Relaxed structures: LaOI on ZrSe3

In the stack, the two sheets are strained by up to about 3% to share a cell.

The stack (I12La12O12Se30Zr10), relaxed in r2SCAN+rVV10:
76
Lattice="9.2744 0 0 3.5255 11.0739 0 0 0 30.0825" pbc="T T F"
Se 8.785 0.908 7.02
Se 4.385 1.231 7.003
Se 5.778 3.125 7.021
Se 1.38 3.446 7.002
Se 2.775 5.338 7.023
Se 7.65 5.66 7
Se 9.047 7.551 7.023
Se 4.645 7.873 7.002
Se 6.042 9.765 7.021
Se 10.915 10.089 7.001
Zr 6.578 1.062 8.65
Zr 3.575 3.277 8.652
Zr 9.843 5.49 8.653
Zr 6.841 7.705 8.652
Zr 3.835 9.921 8.651
Se 1.939 1.06 9.594
Se 8.208 3.275 9.596
Se 5.208 5.492 9.6
Se 11.476 7.703 9.601
Se 8.474 9.923 9.595
Se 5.073 2.164 10.643
Se 2.071 4.38 10.643
Se 8.34 6.594 10.645
Se 5.334 8.807 10.643
Se 11.602 11.022 10.643
Zr 9.708 2.161 11.584
Zr 6.702 4.374 11.59
Zr 3.702 6.593 11.595
Zr 9.974 8.811 11.59
Zr 6.966 11.026 11.584
Se 1.236 0.104 13.22
Se 2.63 1.999 13.223
Se 7.511 2.312 13.228
Se 8.898 4.212 13.209
Se 4.496 4.534 13.227
Se 10.769 6.75 13.24
Se 2.895 8.638 13.24
Se 7.76 8.96 13.18
Se 5.9 6.421 13.254
Se 9.155 10.853 13.26
I 2.151 1.089 16.933
I 5.825 2.941 16.894
I 9.515 4.787 16.925
I 3.909 6.632 16.896
I 7.591 8.471 16.926
I 11.272 10.325 16.893
La 4.948 0.17 18.805
La 8.625 2.016 18.804
La 3.033 3.861 18.805
La 6.709 5.707 18.804
La 10.39 7.553 18.804
La 4.792 9.398 18.805
O 0.307 0.169 19.993
O 6.785 1.092 19.998
O 3.989 2.015 19.993
O 1.189 2.938 20.001
O 7.665 3.86 19.992
O 4.869 4.784 19.999
O 2.073 5.708 19.994
O 8.548 6.629 20
O 5.749 7.552 19.993
O 2.953 8.475 19.998
O 9.431 9.399 19.992
O 6.632 10.32 20
La 2.15 1.092 21.186
La 5.828 2.937 21.188
La 9.508 4.784 21.187
La 3.912 6.63 21.189
La 7.591 8.475 21.186
La 11.27 10.321 21.188
I 4.947 0.17 23.084
I 8.626 2.016 23.083
I 3.031 3.861 23.084
I 6.71 5.707 23.084
I 10.389 7.553 23.084
I 4.794 9.398 23.084
